Relaxed point defects in Ti4MnRu3 (P4/mmm)

Each is one defect in a periodic cell, named by the atoms that it adds and removes. Nearby atoms may have rearranged, and its site needn't be the most stable one. Unless it was free, the lattice is the bulk crystal's, which may come from another functional.

One Mn vacancy (Mn9Ru30Ti40, net moment 8.7 μB), relaxed in r2SCAN:
79
Lattice="9.1795 3.0598 0 3.0598 -9.1795 0 3.0598 -3.0598 -12.3077" pbc="T T T"
Mn 7.63 -4.545 -12.306
Ti 6.163 -9.221 -10.811
Ti 9.14 -9.223 -10.811
Ti 12.239 -9.18 -10.753
Ti 6.12 -6.12 -10.751
Ti 9.176 -6.119 -10.751
Ti 12.238 -6.125 -10.753
Ti 9.181 -3.055 -10.752
Ti 12.243 -3.061 -10.752
Ti 3.099 -3.017 -10.811
Ti 6.077 -3.019 -10.81
Ru 4.598 -7.66 -9.24
Ru 7.649 -7.655 -9.235
Ru 10.7 -7.658 -9.234
Ru 13.774 -7.65 -9.235
Ru 4.59 -4.584 -9.235
Ru 7.642 -4.58 -9.234
Ru 10.709 -4.59 -9.226
Ru 4.59 -1.53 -9.207
Ru 7.644 -1.529 -9.235
Ru 10.719 -1.522 -9.235
Ti 6.119 -9.179 -7.702
Ti 9.18 -9.179 -7.702
Ti 6.119 -6.12 -7.698
Ti 9.176 -6.12 -7.695
Ti 12.241 -6.122 -7.697
Ti 3.06 -3.06 -7.702
Ti 6.119 -3.06 -7.702
Ti 9.179 -3.057 -7.696
Ti 12.244 -3.06 -7.696
Ti 9.181 -0.001 -7.699
Ru 4.59 -7.65 -6.166
Ru 7.65 -7.649 -6.154
Ru 10.709 -7.65 -6.154
Ru 4.59 -4.59 -6.154
Ru 7.649 -4.589 -6.154
Ru 10.709 -4.59 -6.154
Ru 1.53 -1.53 -6.154
Ru 7.65 -1.53 -6.154
Ru 10.71 -1.53 -6.154
Ru 4.59 -1.53 -6.142
Ti 6.12 -9.181 -4.605
Ti 3.06 -6.12 -4.605
Ti 6.12 -6.119 -4.606
Ti 9.179 -6.119 -4.609
Ti 12.239 -6.121 -4.605
Ti 3.06 -3.059 -4.609
Ti 6.116 -3.059 -4.611
Ti 9.18 -3.062 -4.611
Ti 6.118 0.003 -4.611
Ti 9.183 0 -4.612
Ru 4.59 -7.649 -3.101
Ru 7.644 -7.649 -3.072
Ru 10.719 -7.642 -3.073
Ru 4.59 -4.595 -3.072
Ru 7.64 -4.598 -3.073
Ru 10.715 -4.59 -3.073
Ru 1.53 -1.525 -3.072
Ru 4.582 -1.52 -3.068
Ru 7.65 -1.53 -3.082
Ru 10.718 -1.54 -3.073
Ti 9.18 -6.119 -1.555
Ti 3.059 -3.06 -1.556
Ti 6.116 -3.059 -1.556
Ti 9.178 -3.064 -1.556
Ti 6.121 0.005 -1.555
Ti 9.183 -0.001 -1.557
Ti 3.103 -6.16 -1.497
Ti 6.08 -6.162 -1.497
Ti 12.279 -6.076 -1.497
Ti 3.016 0.042 -1.496
Mn 1.55 -4.635 -0.002
Mn 7.604 -4.609 0
Mn 10.629 -4.578 0
Mn 4.602 -4.507 0
Mn 1.518 -1.612 0
Mn 7.65 -1.53 0
Mn 4.671 1.518 0
Mn 7.695 1.549 0
